Relaxed structures: Fm-3m Al(111) on Fd-3m ZrMo2(111)

4 cells of Al(111) on 1 of ZrMo2(111), with [1-10] along [10-1]; the film is strained by −4.6% and −4.6% in the plane and +3.5% along its normal. The learned potential PET-MAD placed the film on the substrate, for up to three pairs of terminations. DFT then relaxed up to 6 Å on each side of the interface, with the rest of the substrate held and the rest of the film rigid, and the same atoms of each slab alone.

The interface (24 Al, 12 Mo and 6 Zr atoms), relaxed in r2SCAN+rVV10:
42
Lattice="5.3648 0 0 -2.6824 4.6461 0 0 0 38.4" pbc="T T F"
Zr 2.689 1.557 6.55
Mo -2.678 4.645 7.024
Zr 0.008 3.098 7.489
Mo 1.349 0.776 9.089
Mo 4.027 0.776 9.093
Mo 2.687 3.094 9.091
Zr 0.002 3.099 10.722
Mo 2.683 1.549 11.249
Zr 0 0 11.802
Mo 2.679 0.009 13.447
Mo 1.343 2.324 13.44
Mo 4.016 2.324 13.446
Zr -0.002 0.004 15.081
Mo -0.004 3.103 15.602
Zr 2.681 1.553 16.218
Mo 0.008 1.528 17.777
Mo -1.367 3.891 17.79
Mo 1.37 3.884 17.778
Al 1.347 0.791 19.994
Al 4.003 0.795 19.979
Al -0.002 3.107 20.019
Al 2.679 3.098 19.997
Al 0.005 0.009 22.365
Al 2.69 0.008 22.399
Al -1.334 2.33 22.4
Al 1.348 2.33 22.418
Al 0.023 1.546 24.78
Al 2.706 1.546 24.78
Al -1.318 3.869 24.78
Al 1.364 3.869 24.78
Al 1.364 0.772 27.159
Al 4.047 0.772 27.159
Al 0.023 3.095 27.159
Al 2.706 3.095 27.159
Al -1.317 2.315 29.533
Al 1.365 2.315 29.533
Al -2.658 4.638 29.533
Al 0.024 4.638 29.533
Al 0.024 1.545 31.908
Al 2.707 1.545 31.908
Al -1.317 3.868 31.908
Al 1.366 3.868 31.908

The strained slab of Fm-3m Al(111) alone (24 Al atoms), relaxed in r2SCAN+rVV10:
24
Lattice="5.3648 0 0 -2.6824 4.6461 0 0 0 25.6" pbc="T T F"
Al 1.368 0.78 6.777
Al 4.05 0.78 6.777
Al 0.027 3.103 6.777
Al 2.709 3.103 6.778
Al 0.008 0.017 9.206
Al 2.691 0.018 9.206
Al -1.333 2.34 9.206
Al 1.349 2.34 9.206
Al 0.016 1.562 11.616
Al 2.699 1.562 11.616
Al -1.325 3.885 11.616
Al 1.357 3.885 11.616
Al 1.357 0.787 13.994
Al 4.04 0.787 13.994
Al 0.016 3.11 13.994
Al 2.699 3.11 13.994
Al 0.017 0.007 16.369
Al 2.7 0.007 16.369
Al -1.324 2.331 16.369
Al 1.359 2.331 16.369
Al 0.017 1.56 18.744
Al 2.7 1.56 18.744
Al -1.324 3.883 18.744
Al 1.359 3.883 18.744

The interface (24 Al, 12 Mo and 6 Zr atoms), relaxed in r2SCAN+rVV10:
42
Lattice="5.3648 0 0 -2.6824 4.6461 0 0 0 40.32" pbc="T T F"
Mo -0.004 0.011 6.937
Zr 0.005 3.111 7.351
Mo 1.358 0.786 8.835
Mo 4.015 0.787 8.839
Mo 2.686 3.085 8.836
Zr 0.001 3.102 10.469
Mo 2.684 1.551 10.996
Zr 0.001 0.002 11.569
Mo 2.682 0 13.187
Mo -1.341 2.323 13.187
Mo 1.341 2.323 13.187
Zr 5.362 0.002 14.832
Mo -0.001 3.099 15.36
Zr 2.68 1.55 15.94
Mo 0.001 1.541 17.559
Mo -1.361 3.882 17.564
Mo 1.341 3.882 17.556
Zr 2.673 1.548 19.235
Al -0.053 3.132 19.789
Al -2.644 4.626 19.783
Al 4.289 1.455 21.715
Al 1.793 2.892 21.727
Al -0.924 4.613 22.199
Al 0.329 2.017 23.932
Al 1.618 4.382 23.93
Al 3.009 2.069 23.991
Al 0.312 0.484 26.258
Al 2.994 0.484 26.258
Al -1.029 2.807 26.258
Al 1.653 2.807 26.258
Al 1.653 1.258 28.636
Al 4.335 1.258 28.636
Al 0.312 3.581 28.636
Al 2.994 3.581 28.636
Al 0.317 2.03 31.011
Al 2.999 2.03 31.011
Al -1.024 4.354 31.011
Al 1.658 4.354 31.011
Al 0.314 0.484 33.386
Al 2.996 0.484 33.386
Al -1.028 2.807 33.386
Al 1.655 2.807 33.386

The interface (24 Al, 12 Mo and 6 Zr atoms), relaxed in r2SCAN+rVV10:
42
Lattice="5.3648 0 0 -2.6824 4.6461 0 0 0 40.32" pbc="T T F"
Mo 1.292 0.746 7.403
Mo 4.067 0.745 7.398
Mo 2.677 3.151 7.411
Zr -0.001 3.099 8.855
Mo 2.682 1.55 9.44
Zr 5.362 0.002 9.996
Mo -1.34 2.323 11.59
Mo 1.339 2.323 11.59
Mo -0.002 4.641 11.587
Zr 0 0 13.232
Mo 0.001 3.095 13.776
Zr 2.683 1.545 14.325
Mo 0.003 1.546 15.956
Mo -1.339 3.866 15.957
Mo 1.341 3.864 15.955
Zr 2.687 1.539 17.595
Mo -2.671 4.633 18.114
Zr 0.006 3.086 18.612
Al 1.358 0.764 20.286
Al 4.026 0.764 20.279
Al 2.692 3.075 20.285
Al 0.027 3.073 21.383
Al 2.655 4.644 22.745
Al 2.672 0.015 23.493
Al 1.353 2.298 23.505
Al 3.991 2.299 23.488
Al -0.002 1.531 25.824
Al 2.68 1.531 25.824
Al -1.343 3.854 25.824
Al 1.339 3.854 25.824
Al 1.339 0.757 28.202
Al 4.021 0.757 28.202
Al -0.002 3.08 28.202
Al 2.68 3.08 28.202
Al 1.34 2.3 30.576
Al 4.022 2.3 30.576
Al -0.001 4.623 30.576
Al 2.681 4.623 30.576
Al -0.001 1.53 32.952
Al 2.681 1.53 32.952
Al -1.342 3.853 32.952
Al 1.34 3.853 32.952

The slab of Fd-3m ZrMo2(111) alone (12 Mo and 6 Zr atoms), relaxed in r2SCAN+rVV10:
18
Lattice="5.3648 0 0 -2.6824 4.6461 0 0 0 25.6" pbc="T T F"
Mo 1.292 0.746 7.263
Mo 4.067 0.745 7.258
Mo 2.677 3.151 7.27
Zr -0.001 3.099 8.714
Mo 2.682 1.55 9.299
Zr 5.362 0.002 9.856
Mo -1.34 2.323 11.45
Mo 1.339 2.323 11.45
Mo -0.002 4.641 11.447
Zr 0 0 13.092
Mo -0.001 3.097 13.651
Zr 2.685 1.546 14.171
Mo 0.003 1.55 15.805
Mo -1.331 3.863 15.804
Mo 1.339 3.864 15.805
Zr 2.686 1.543 17.378
Mo -2.678 4.638 17.851
Zr -0.004 3.095 18.389
